Relaxed structures: amorphous SiO2/HfO2 with an oxide layer of 75% Mo and 25% Lu

Each slab has the added oxide between SiO2 below and HfO2 above. Learned potentials melted, quenched and relaxed it. DFT then relaxed only its middle, for up to 12 steps.

A slab (Hf24Lu2Mo6O117Si24), relaxed in r2SCAN:
173
Lattice="10.5 0 0 0 10.5 0 0 0 31" pbc="T T F"
O 3.506 0.895 5.452
O 6.03 0.002 5.579
O 0.724 1.404 5.602
O 8.492 1.073 5.68
O 3.828 8.836 5.891
Si 4.524 10.298 6.115
Si 2.151 1.126 6.335
Si 7.138 0.727 6.525
Si 9.848 1.529 6.459
O 7.426 4.479 6.508
O 1.508 7.546 6.452
O 4.62 3.964 6.564
O 1.972 4.996 6.661
O 9.909 5.659 6.742
O 9.697 3.078 6.866
Si 2.565 8.672 6.935
O 6.497 2.115 7.095
Si 0.924 6.165 7.126
O 1.912 10.171 7.057
O 2.488 2.455 7.231
Si 6.124 3.7 7.167
Si 3.104 3.962 7.231
Si 8.919 4.444 7.214
O 7.571 10.186 7.708
O 4.598 0.019 7.753
O 9.974 0.565 7.772
O 3.237 8.404 8.41
Si 8.942 10.105 8.591
O 6.092 4.233 8.71
O 3.309 4.565 8.697
O 0.801 6.593 8.695
O 8.658 4.427 8.833
O 9.435 8.549 8.825
Si 4.135 9.627 9.038
O 3.001 0.08 9.715
Si 7.323 4.191 9.72
Si 10.417 7.554 9.662
O 8.831 0.349 10.059
O 5.287 9.404 10.133
O 7.451 2.693 10.299
Si 3.431 4.029 10.27
O 0.899 8.598 10.513
O 2.758 2.541 10.58
O 7.171 5.551 10.562
O 9.583 6.735 10.733
Si 2.93 0.987 11.026
O 4.923 3.998 11.008
Si 8.05 1.405 11.062
O 2.94 5.184 11.344
Si 8.349 6.067 11.543
O 6.832 0.529 11.637
Si 5.52 10.123 11.613
O 1.629 0.307 11.865
O 4.242 0.616 11.902
Si 0.904 9.397 11.873
O 8.877 4.672 12.134
Si 4.408 5.085 12.167
O 8.981 2.013 12.253
O 5.224 6.452 12.298
O 7.709 7.186 12.505
O 5.673 8.969 12.695
Si 8.593 3.39 13.108
Si 6.203 7.479 13.12
O 0.248 8.724 13.088
O 7.037 3.215 13.541
O 4.317 4.398 13.64
O 2.963 6.836 13.937
O 9.495 3.795 14.368
O 10.204 6.517 14.652
O 6.248 7.369 14.693
Si 10.329 8.15 14.656
O 1.748 4.526 14.785
Mo 3.141 5.45 14.927
O 8.98 8.859 15.075
Hf 6.018 3.419 15.237
O 4.402 1.864 15.302
O 1.166 2.065 15.369
O 1.159 8.683 15.443
Mo 9.273 5.152 15.782
O 7.553 4.492 15.863
O 4.769 4.845 16.004
Lu 7.401 8.196 16.293
O 9.099 1.483 16.419
O 3.252 10.058 16.499
Mo 4.652 0.794 16.689
O 6.441 2.059 16.683
O 2.93 6.178 16.74
Mo 0.344 1.901 16.808
O 8.711 6.538 16.784
Si 1.752 9.378 16.77
O 6.069 10.121 16.785
O 10.231 4.182 16.858
O 0.815 0.146 17.212
O 5.618 7.198 17.433
Mo 4.489 5.91 17.71
Hf 7.72 0.828 17.755
O 1.79 8.336 17.971
O 8.29 9.385 18.077
O 4.35 1.559 18.226
O 1.35 2.637 18.151
O 5.241 4.448 18.424
O 9.181 1.94 18.884
O 3.851 6.519 19.355
O 6.843 1.613 19.526
O 10.14 7.078 19.709
O 6.924 6.968 19.811
Hf 5.216 3.028 19.936
O 10.08 4.231 19.898
Hf 1.375 8.231 19.887
Hf 8.543 8.35 19.936
O 10.377 9.6 19.863
O 3.279 3.65 20.024
O 7.209 4.105 19.953
O 3.381 9.109 20.042
O 6.602 9.466 19.956
Hf 1.356 3.017 20.145
Hf 5.173 8.036 20.246
Mo 8.571 2.891 20.322
O 1.892 1.161 20.732
O 4.847 1.369 21.167
O 10.257 2.159 21.167
O 1.639 6.705 21.192
Hf 10.288 5.702 21.346
Hf 3.34 0.022 21.448
Hf 6.644 0.323 21.381
Lu 3.357 5.4 21.365
Hf 6.964 5.649 21.424
Hf 10.454 0.228 21.477
O 7.976 1.857 21.685
O 5.299 4.115 21.707
O 5.163 6.723 21.69
O 8.605 6.872 21.684
O 8.575 9.684 21.702
O 1.464 4.218 21.871
O 8.639 4.306 21.933
O 1.534 9.432 21.92
O 5.111 9.412 21.953
O 3.327 0.137 23.563
O 6.831 0.138 23.565
O 10.332 0.139 23.559
O 3.318 5.388 23.555
O 6.823 5.387 23.551
O 10.333 5.387 23.555
O 6.827 8.111 23.748
O 3.33 2.861 23.756
O 6.834 2.862 23.753
O 10.333 2.861 23.758
O 3.326 8.112 23.756
O 10.326 8.113 23.751
Hf 1.581 3.979 24.044
Hf 5.08 3.977 24.037
Hf 8.584 3.976 24.04
Hf 1.576 9.229 24.044
Hf 5.078 9.229 24.047
Hf 8.578 9.229 24.043
Hf 3.332 1.392 25.147
Hf 6.833 1.394 25.147
Hf 10.332 1.39 25.147
Hf 3.324 6.639 25.141
Hf 6.825 6.642 25.136
Hf 10.326 6.643 25.14
O 1.579 0.098 25.519
O 5.081 0.099 25.52
O 8.585 0.099 25.517
O 1.577 5.349 25.517
O 5.073 5.348 25.506
O 8.577 5.351 25.507
O 1.583 2.541 25.574
O 5.084 2.541 25.566
O 8.582 2.542 25.573
O 1.573 7.792 25.57
O 5.078 7.789 25.569
O 8.574 7.791 25.567

A slab (Hf24Lu2Mo6O117Si24), relaxed in r2SCAN:
173
Lattice="10.5 0 0 0 10.5 0 0 0 30" pbc="T T F"
O 4.682 3.587 5.077
O 3.889 1.062 5.161
O 7.399 4.626 5.189
O 5.248 6.187 5.154
O 4.439 8.883 5.251
O 2.062 2.992 5.513
O 0.279 1.008 5.593
Si 5.783 4.693 5.572
Si 3.622 2.554 5.8
O 9.86 3.636 5.765
O 8.658 9.953 5.849
O 9.553 6.292 5.923
Si 5.192 7.603 5.949
Si 4.602 10.347 5.958
O 6.201 0.14 6.125
Si 0.587 2.57 6.085
Si 8.778 4.847 6.089
O 6.732 8.081 6.226
O 0.325 8.695 6.36
Si 10.162 10.208 6.391
Si 7.301 9.563 6.628
Si 10.303 7.266 7.014
O 5.727 4.439 7.164
O 4.367 7.405 7.319
O 3.867 2.398 7.419
O 4.069 10.345 7.503
O 8.222 4.952 7.636
O 1.017 6.368 7.63
O 0.714 2.523 7.701
O 10.142 0.188 7.945
O 7.586 9.566 8.231
Si 6.739 4.906 8.322
O 9.318 7.638 8.258
Si 4.22 1.172 8.445
Si 10.347 1.604 8.712
Si 4.479 6.776 8.792
O 8.997 2.398 9.044
O 5.967 6.169 8.966
O 3.188 5.862 9.094
Si 1.691 6.532 9.137
O 5.559 1.62 9.206
Si 8.493 8.66 9.252
O 6.853 3.883 9.533
O 1.909 8.141 9.522
O 3.353 0.25 9.661
O 4.458 8.147 9.691
O 0.753 1.397 10.016
O 0.818 5.582 10.136
Si 3.195 9.112 10.066
Si 8.167 3.222 10.163
O 9.503 9.501 10.232
O 7.458 8.028 10.364
Si 6.125 1.333 10.71
O 8.999 4.438 10.816
O 6.161 10.261 10.856
O 7.536 2.04 11.085
Si 0.013 4.795 11.319
Si 0.704 1.705 11.593
Si 6.814 8.957 11.566
O 3.149 9.079 11.687
O 5.069 1.984 11.761
O 0.487 3.297 11.77
O 3.269 4.131 11.893
Si 9.577 9.644 11.87
O 10.202 0.611 12.231
O 2.181 1.492 12.263
O 8.066 9.514 12.44
O 5.63 8.34 12.465
O 10.453 8.437 12.499
Mo 3.581 2.633 12.568
O 0.094 5.764 12.585
Si 4.161 8.913 12.954
Si 10.241 7.107 13.422
O 4.162 10.24 13.807
O 8.704 6.968 13.867
O 3.607 7.662 13.91
O 3.896 2.836 14.275
O 2.488 5.259 14.383
O 0.796 7.251 14.681
O 6.432 0.635 14.786
O 6.291 5.591 14.868
O 8.661 2.358 15.142
Mo 2.579 6.766 15.111
O 2.086 0.787 15.367
Lu 4.285 1.017 15.447
Mo 7.821 6.312 15.459
O 8.981 5.143 15.8
Mo 7.276 1.717 15.872
O 7.937 8.09 16.072
O 5.853 2.848 16.244
O 2.466 8.73 16.291
O 0.008 9.889 16.323
O 3.512 6.244 16.588
Lu 5.314 4.902 16.713
Mo 1.721 10.246 16.733
O 6.975 5.993 17.288
O 3.475 0.661 17.425
O 7.562 0.73 17.351
Hf 9.239 8.717 17.378
O 10.387 7.192 17.556
O 0.421 1.521 17.663
O 1.444 10.024 18.797
O 5.21 4.909 18.937
O 8.268 7.932 18.943
O 5.526 2.24 19.027
O 9.23 10.209 19.045
O 1.946 4.9 19.12
O 2.033 7.462 19.135
O 8.955 2.209 19.181
O 8.946 5.221 19.221
O 5.321 7.434 19.154
Mo 0.134 1.196 19.329
Hf 0.327 6.236 19.263
Hf 7.089 6.348 19.346
O 5.526 10.234 19.258
Hf 3.89 1.054 19.384
Hf 7.182 1.073 19.419
O 1.96 1.866 19.542
Hf 3.63 6.339 19.536
Hf 5.454 3.669 20.602
Hf 8.915 3.766 20.631
O 0.041 7.761 20.631
Hf 1.842 8.926 20.572
Hf 1.958 3.598 20.687
Hf 5.395 8.818 20.675
Hf 8.845 8.921 20.68
O 0.127 2.55 20.788
O 3.794 2.568 20.865
O 7.184 2.572 20.859
O 7.076 5.079 21.018
O 7.121 7.749 21.021
O 3.625 7.777 20.993
O 3.544 10.282 20.962
O 0.218 5.025 21.1
O 3.685 5.072 21.109
O 0.235 10.363 21.053
O 7.316 10.357 21.066
O 1.925 9.188 22.747
O 8.92 9.19 22.748
O 1.915 3.938 22.751
O 5.414 3.938 22.75
O 8.909 3.939 22.753
O 5.426 9.188 22.752
O 1.918 1.217 22.941
O 5.419 1.216 22.948
O 8.918 1.22 22.945
O 1.919 6.466 22.945
O 5.421 6.467 22.947
O 8.92 6.467 22.946
Hf 0.168 0.105 23.227
Hf 3.668 0.103 23.231
Hf 7.169 0.103 23.234
Hf 0.168 5.354 23.234
Hf 3.669 5.354 23.232
Hf 7.168 5.352 23.235
Hf 1.915 2.689 24.334
Hf 5.415 2.691 24.336
Hf 8.915 2.69 24.338
Hf 1.922 7.941 24.333
Hf 5.423 7.94 24.337
Hf 8.922 7.94 24.335
O 0.161 3.985 24.708
O 3.664 3.988 24.709
O 7.158 3.985 24.712
O 0.171 9.236 24.7
O 3.673 9.239 24.708
O 7.174 9.236 24.71
O 0.167 1.542 24.758
O 3.663 1.545 24.757
O 7.167 1.543 24.762
O 0.172 6.794 24.761
O 3.671 6.797 24.757
O 7.173 6.793 24.762

A slab (Hf24Lu2Mo6O117Si24), relaxed in r2SCAN:
173
Lattice="10.5 0 0 0 10.5 0 0 0 30" pbc="T T F"
O 6.951 3.549 5.005
O 6.337 0.711 5.074
O 8.089 6.135 5.33
O 4.456 2.57 5.375
O 9.718 8.455 5.387
Si 6.037 2.273 5.516
O 1.895 8.942 5.539
O 7.079 8.586 5.556
O 0.237 0.528 5.681
Si 8.378 7.651 5.922
O 2.039 2.406 6.012
Si 7.242 4.876 5.977
Si 0.393 9.435 5.98
O 4.548 9.423 6.046
Si 6.135 9.835 5.996
O 3.613 6.975 6.066
O 5.799 5.492 6.37
Si 3.227 8.515 6.394
O 9.952 2.892 6.502
Si 0.662 1.818 6.588
Si 3.451 2.865 6.631
O 3.433 4.455 6.913
Si 4.321 5.8 6.936
O 6.229 2.314 7.114
O 8.01 4.345 7.321
O 8.595 7.397 7.51
O 6.647 10.227 7.493
O 0.296 9.447 7.593
Si 8.977 3.139 7.785
O 3.767 2.085 8.048
O 2.76 8.645 7.968
Si 6.831 1.205 8.114
O 0.946 1.65 8.198
O 8.358 1.677 8.216
O 4.397 6.359 8.433
Si 1.286 8.733 8.655
O 0.512 7.299 8.832
Si 9.37 7.381 8.907
O 9.812 3.462 9.133
O 5.343 3.989 9.178
O 5.918 1.39 9.44
Si 4.716 2.476 9.355
Si 0.583 2.522 9.529
Si 4.913 5.465 9.714
O 8.787 6.103 9.716
O 8.871 8.712 9.73
O 1.666 3.647 9.944
O 1.354 9.542 10.021
O 6.2 6.228 10.4
O 0.381 1.433 10.726
O 3.809 2.517 10.702
O 3.69 5.196 10.762
Si 7.734 6.173 10.927
Si 2.855 3.806 11.032
Si 0.792 10.44 11.24
Si 8.632 8.972 11.314
O 7.29 9.803 11.637
O 7.974 4.926 11.936
O 8.355 7.409 11.896
O 9.976 9.689 11.881
O 2.054 0.013 12.25
O 6.299 2.748 12.304
O 2.204 3.791 12.501
O 4.887 0.119 12.778
Si 6.73 4.123 12.802
Si 6.315 9.836 12.96
O 5.727 5.332 13.165
O 5.964 8.326 13.353
Mo 3.276 0.596 13.569
Lu 9.351 5.782 13.64
O 0.789 6.393 13.6
O 3.056 7.75 13.793
O 10.353 3.859 13.908
O 7.226 0.085 14.088
O 1.121 1.473 14.062
O 3.54 2.256 14.064
Mo 1.433 3.161 14.132
Hf 4.832 6.869 14.066
O 7.737 4.089 14.253
Si 2.042 6.721 14.522
O 3.146 5.499 14.832
O 3.169 10.239 15.007
O 8.699 6.495 15.44
O 8.989 1.388 15.717
O 8.686 9.099 15.844
Mo 7.814 0.18 15.856
O 6.437 1.991 15.857
O 1.759 3.547 15.86
Mo 7.024 3.667 15.888
O 5.155 7.141 15.928
O 5.531 4.547 15.986
O 1.452 7.086 16.023
O 5.781 10.026 16.234
Hf 3.517 4.361 16.617
Si 8.656 7.598 16.589
O 4.087 2.576 17.098
Hf 5.066 8.499 17.316
O 7.893 3.879 17.364
Hf 5.281 1.113 17.498
O 7.351 7.531 17.525
O 9.976 7.705 17.534
O 7.488 0.346 17.732
O 3.135 7.844 17.767
Mo 1.361 7.553 17.855
O 3.892 10.334 18.062
O 3.699 5.21 18.331
O 1.175 6.181 18.891
O 1.193 9.119 18.966
O 5.824 8.609 19.15
O 1.317 1.835 19.173
O 6.19 1.899 19.161
O 8.836 2.037 19.253
O 8.88 5.543 19.259
Hf 2.349 0.258 19.479
O 6.313 5.478 19.506
O 8.491 9.288 19.453
Hf 7.8 3.889 19.641
Hf 7.596 7.18 19.619
Mo 7.94 0.472 19.762
Hf 4.432 5.396 20.153
O 3.935 3.533 20.613
O 4.041 0.26 20.687
O 3.839 7.229 20.685
Hf 0.135 2.243 20.781
Hf 10.462 5.641 20.823
Hf 5.122 2.077 20.938
Hf 4.953 8.77 20.94
Lu 10.375 8.944 20.855
O 9.253 0.505 21.039
O 9.285 3.806 20.98
O 9.129 7.237 20.96
O 6.66 0.275 21.116
O 1.331 0.276 21.247
O 6.639 3.457 21.255
O 1.232 3.874 21.269
O 1.153 7.219 21.334
O 6.539 7.543 21.319
O 0.121 2.03 22.941
O 5.37 2.031 22.947
O 0.121 5.531 22.942
O 5.37 5.53 22.948
O 0.122 9.03 22.943
O 5.371 9.029 22.947
O 2.648 2.025 23.143
O 7.896 2.026 23.143
O 2.648 5.526 23.141
O 7.897 5.526 23.142
O 2.65 9.026 23.139
O 7.899 9.025 23.143
Hf 1.537 0.275 23.426
Hf 6.786 0.274 23.432
Hf 1.536 3.775 23.426
Hf 6.785 3.776 23.431
Hf 1.536 7.275 23.425
Hf 6.785 7.275 23.431
Hf 4.121 2.024 24.532
Hf 9.374 2.025 24.526
Hf 4.12 5.525 24.531
Hf 9.373 5.525 24.528
Hf 4.121 9.024 24.53
Hf 9.374 9.024 24.529
O 0.168 0.279 24.899
O 5.417 0.277 24.904
O 0.168 3.777 24.898
O 5.417 3.777 24.905
O 0.169 7.278 24.9
O 5.417 7.278 24.905
O 2.976 0.275 24.954
O 8.228 0.275 24.955
O 2.976 3.776 24.953
O 8.228 3.776 24.953
O 2.975 7.275 24.953
O 8.228 7.274 24.956

A slab (Hf24Lu2Mo6O117Si24), relaxed in r2SCAN:
173
Lattice="10.5 0 0 0 10.5 0 0 0 30" pbc="T T F"
O 7.549 8.555 5.006
O 10.416 8.448 5.142
O 9.002 6.321 5.187
O 5.518 10.246 5.35
O 6.22 2.295 5.537
Si 8.935 7.883 5.547
O 3.552 1.296 5.647
O 8.865 1.651 5.73
O 2.024 6.709 5.799
O 2.268 9.375 5.759
O 0.997 1.225 5.876
O 0.493 4.634 5.945
Si 5.123 1.172 6.027
O 8.237 4.099 5.997
Si 1.264 8.144 6.046
Si 6.49 9.203 6.084
Si 7.66 2.62 6.249
Si 9.44 5.14 6.215
Si 2.34 0.419 6.281
Si 10.136 1.412 6.7
Si 1.809 5.321 6.666
O 5.609 8.139 6.94
O 3.163 4.462 6.968
O 7.305 10.165 7.133
O 8.773 8.165 7.155
O 9.89 0.076 7.579
O 0.75 8.021 7.595
O 5.156 1.197 7.665
O 10.246 2.674 7.729
O 9.471 5.821 7.693
O 2.434 0.303 7.891
O 7.465 2.416 7.853
Si 8.641 9.618 7.857
O 1.423 5.681 8.219
O 5.323 3.706 8.365
Si 4.047 4.688 8.36
O 4.529 6.225 8.371
Si 0.167 6.698 8.391
Si 5.025 7.752 8.416
Si 6.013 2.256 8.562
O 3.753 8.69 8.832
Si 2.874 10.004 9.194
Si 0.029 2.716 9.338
O 8.379 9.507 9.43
O 1.481 1.962 9.519
O 6.28 7.809 9.451
O 3.217 4.222 9.674
O 10.269 6.982 9.937
O 1.526 9.57 9.976
O 3.728 0.503 10.147
O 6.172 1.785 10.076
O 9.234 2.183 10.145
O 0.626 3.995 10.243
Si 2.122 3.255 10.336
Si 7.288 8.702 10.34
O 6.332 9.758 11.086
O 8.245 7.881 11.347
Si 6.247 0.839 11.388
Si 9.816 7.438 11.441
Si 1.04 9.88 11.489
O 10.286 0.385 11.618
Si 9.198 1.544 11.639
O 2.793 2.554 11.643
Si 3.429 1.037 11.661
O 0.397 8.503 12.009
O 7.678 1.194 12.081
O 2.361 10.457 12.25
O 4.928 1.093 12.31
O 9.823 6.399 12.683
O 9.652 2.573 12.817
O 7.376 4.312 13.083
Mo 8.604 3.588 13.966
O 1.497 1.134 14.34
Si 10.155 6.396 14.279
O 9.75 4.829 14.594
O 1.142 6.715 14.72
O 1.956 4.158 14.763
O 9.07 7.146 15.29
O 7.86 2.827 15.352
Mo 1.777 2.283 15.524
O 3.511 7.401 15.531
O 3.609 2.457 15.636
Mo 2.42 5.555 15.81
O 0.103 2.791 16.032
O 9.461 10.051 16.092
O 3.974 10.281 16.215
O 3.952 5.039 16.336
O 6.599 6.224 16.304
Mo 8.13 6.626 16.84
Mo 3.614 8.669 16.776
O 8.87 5.063 17.155
O 1.943 1.424 17.292
Lu 8.981 2.858 17.326
O 1.458 5.252 17.256
O 7.464 1.015 17.462
Lu 4.022 1.748 17.506
O 7.816 8.447 17.507
O 1.998 8.604 17.5
Mo 8.767 10.2 17.609
O 4.929 8.371 17.944
O 9.868 1.089 18.316
O 7.745 6.433 18.971
O 9.857 9.295 19.015
O 4.766 0.357 19.061
O 5.254 3.098 19.097
O 2.59 3.17 19.077
O 10.465 3.366 19.135
O 7.772 3.111 19.186
O 0.019 6.573 19.247
O 2.533 6.66 19.242
Hf 1.252 1.568 19.325
Hf 1.379 4.95 19.444
O 5.319 6.384 19.436
Hf 6.504 8.12 19.374
Hf 1.278 8.3 19.491
O 7.379 10.026 19.469
O 2.022 10.22 19.489
Hf 6.551 1.387 19.621
Hf 6.536 4.772 19.659
Hf 9.208 6.549 20.747
Hf 3.73 10.249 20.742
Hf 3.893 3.147 20.762
Hf 9.22 3.083 20.77
Hf 3.854 6.691 20.777
Hf 9.014 9.952 20.812
O 7.961 8.15 20.936
O 8.041 1.358 21.015
O 2.723 1.52 20.992
O 2.804 4.879 20.97
O 8.04 4.853 21.004
O 2.743 8.405 20.99
O 5.263 8.49 21.012
O 0.036 1.363 21.064
O 0.104 4.85 21.202
O 0.026 8.371 21.234
O 5.318 1.427 21.26
O 5.367 4.68 21.265
O 4.171 3.116 22.877
O 9.423 3.119 22.867
O 4.172 6.613 22.877
O 9.423 6.612 22.867
O 4.176 10.113 22.875
O 9.426 10.111 22.867
O 1.451 3.107 23.069
O 6.698 3.112 23.072
O 1.451 6.607 23.071
O 6.7 6.61 23.073
O 1.453 10.108 23.066
O 6.7 10.11 23.068
Hf 0.341 1.357 23.351
Hf 5.588 1.36 23.361
Hf 0.337 4.858 23.354
Hf 5.586 4.862 23.362
Hf 0.34 8.357 23.352
Hf 5.589 8.361 23.36
Hf 2.921 3.106 24.461
Hf 8.175 3.111 24.454
Hf 2.923 6.607 24.461
Hf 8.176 6.609 24.456
Hf 2.923 10.107 24.458
Hf 8.177 10.109 24.453
O 4.219 1.36 24.832
O 9.47 1.363 24.821
O 4.216 4.862 24.835
O 9.469 4.863 24.828
O 4.218 8.359 24.832
O 9.471 8.359 24.823
O 1.776 1.355 24.882
O 7.031 1.36 24.882
O 1.775 4.855 24.884
O 7.029 4.86 24.885
O 1.776 8.359 24.883
O 7.03 8.362 24.883

A slab (Hf24Lu2Mo6O117Si24), relaxed in r2SCAN:
173
Lattice="10.5 0 0 0 10.5 0 0 0 30" pbc="T T F"
O 5.884 4.93 5.022
O 6.747 2.186 5.108
O 7.482 9.965 5.175
O 4.007 6.961 5.307
O 6.456 7.503 5.32
O 4.28 2.982 5.471
O 2.08 8.963 5.515
O 2.395 1.121 5.59
O 1.597 6.34 5.644
Si 5.82 3.424 5.678
O 1.711 3.65 5.674
Si 5.43 6.338 5.75
Si 7.099 0.85 5.975
Si 2.645 7.499 5.996
O 8.898 7.745 6.033
Si 7.484 8.54 5.986
Si 2.865 2.581 6.111
O 9.919 5.189 6.094
Si 1.023 4.974 6.285
Si 1.762 10.338 6.345
O 0.201 0.15 6.675
O 5.765 0.5 6.875
Si 9.241 6.435 6.923
O 8.332 1.097 6.995
O 6.34 3.605 7.219
O 5.428 6.012 7.365
O 7.07 8.876 7.534
O 7.943 5.783 7.615
O 2.886 7.628 7.601
O 3.097 2.569 7.711
Si 9.657 0.679 7.805
O 2.472 10.2 7.789
O 1.308 4.886 7.888
Si 6.574 5.019 8.002
O 10.321 6.966 8.044
Si 6.027 9.979 8.125
Si 3.154 8.936 8.523
O 10.076 2.051 8.599
O 4.735 9.194 8.653
Si 0.548 5.819 8.984
O 9.439 10.033 8.998
O 6.643 0.315 9.334
Si 3.185 2.758 9.283
O 6.628 4.834 9.582
O 9.867 4.931 9.676
O 3.792 1.376 9.912
Si 0.457 2.181 9.938
O 1.721 3.17 9.857
O 4.088 3.938 9.93
O 2.461 8.904 9.983
O 1.163 0.763 10.084
O 1.507 6.341 10.17
Si 9.256 9.638 10.578
Si 6.838 0.893 10.816
O 6.943 2.498 10.772
O 8.528 8.205 10.939
Si 1.689 9.987 10.901
Si 6.84 4.091 10.993
O 10.01 2.725 11.129
Si 9.736 4.335 11.18
O 8.259 0.246 11.29
O 0.212 9.456 11.371
Si 3.991 1.106 11.517
Si 4.076 4.074 11.573
O 5.51 0.535 11.717
O 8.219 4.592 11.691
Si 1.63 5.995 11.78
O 2.803 0.063 11.973
O 5.602 4.479 11.965
O 0.361 5.011 12.086
O 3.013 5.165 12.051
O 3.796 2.578 12.205
O 1.53 7.251 12.745
Mo 8.269 7.853 12.817
O 6.658 7.691 13.305
O 9.266 6.594 13.55
O 9.099 9.164 13.649
O 0.913 3.556 14.276
Lu 0.408 7.974 14.325
O 2.329 8.646 15.188
O 4.654 10.322 15.253
O 9.855 1.562 15.468
Mo 10.355 3.219 15.538
O 3.282 4.204 15.465
O 8.681 4.289 15.599
O 10.305 9.59 16.029
Mo 3.248 9.873 16.08
O 2.206 0.816 16.328
O 10.436 7.008 16.399
O 5.978 4.343 16.574
Mo 4.116 4.25 16.908
O 0.695 3.164 17.097
Mo 7.721 4.28 17.111
Lu 0.422 0.878 17.441
Mo 10.061 8.45 17.37
O 8.264 2.744 17.769
O 8.243 5.769 17.822
O 8.413 9.071 17.82
O 3.622 9.3 17.757
O 3.799 2.85 17.935
O 3.603 5.626 17.877
O 0.786 9.343 18.329
O 9.604 0.8 19.403
O 1.676 0.97 19.412
O 9.733 7.545 19.443
O 7.023 4.2 19.511
O 4.232 0.642 19.713
O 7.108 0.694 19.712
O 2.115 4.198 19.745
O 9.616 4.191 19.708
O 1.91 7.599 19.697
O 4.4 7.647 19.656
O 7.209 7.672 19.784
Hf 3.246 9.323 19.76
Hf 3.074 2.328 19.851
Hf 8.452 2.434 19.948
Hf 3.098 6.042 19.903
Hf 8.31 9.479 19.855
Hf 8.497 5.97 19.976
Hf 0.507 0.681 21.087
Hf 5.706 0.663 21.136
O 4.677 2.647 21.074
O 4.672 5.702 21.125
Hf 0.516 7.724 21.125
Hf 5.776 7.673 21.149
Hf 0.574 4.191 21.159
Hf 5.957 4.174 21.221
O 9.833 9.453 21.231
O 9.908 2.4 21.396
O 9.927 5.977 21.434
O 4.64 9.393 21.36
O 1.888 9.518 21.481
O 1.933 2.375 21.604
O 7.207 2.467 21.617
O 1.925 5.941 21.633
O 7.213 5.886 21.631
O 7.117 9.454 21.606
O 0.771 0.697 23.272
O 6.023 0.694 23.274
O 0.768 4.184 23.282
O 6.019 4.184 23.276
O 0.77 7.683 23.271
O 6.021 7.684 23.269
O 3.296 0.687 23.463
O 8.546 0.691 23.47
O 3.292 4.183 23.476
O 8.544 4.187 23.479
O 3.292 7.681 23.46
O 8.543 7.689 23.467
Hf 2.18 9.435 23.749
Hf 2.176 2.434 23.762
Hf 7.428 2.438 23.764
Hf 2.176 5.931 23.761
Hf 7.428 5.937 23.758
Hf 7.431 9.439 23.757
Hf 4.761 7.681 24.848
Hf 4.762 0.684 24.853
Hf 10.015 0.688 24.857
Hf 4.763 4.182 24.859
Hf 10.012 4.186 24.865
Hf 10.012 7.687 24.854
O 0.804 2.434 25.235
O 6.052 2.436 25.233
O 0.802 5.939 25.233
O 6.052 5.936 25.225
O 0.804 9.439 25.216
O 6.052 9.435 25.221
O 3.613 2.43 25.288
O 8.864 2.437 25.292
O 3.614 5.937 25.285
O 8.862 5.942 25.287
O 3.613 9.432 25.274
O 8.865 9.438 25.285
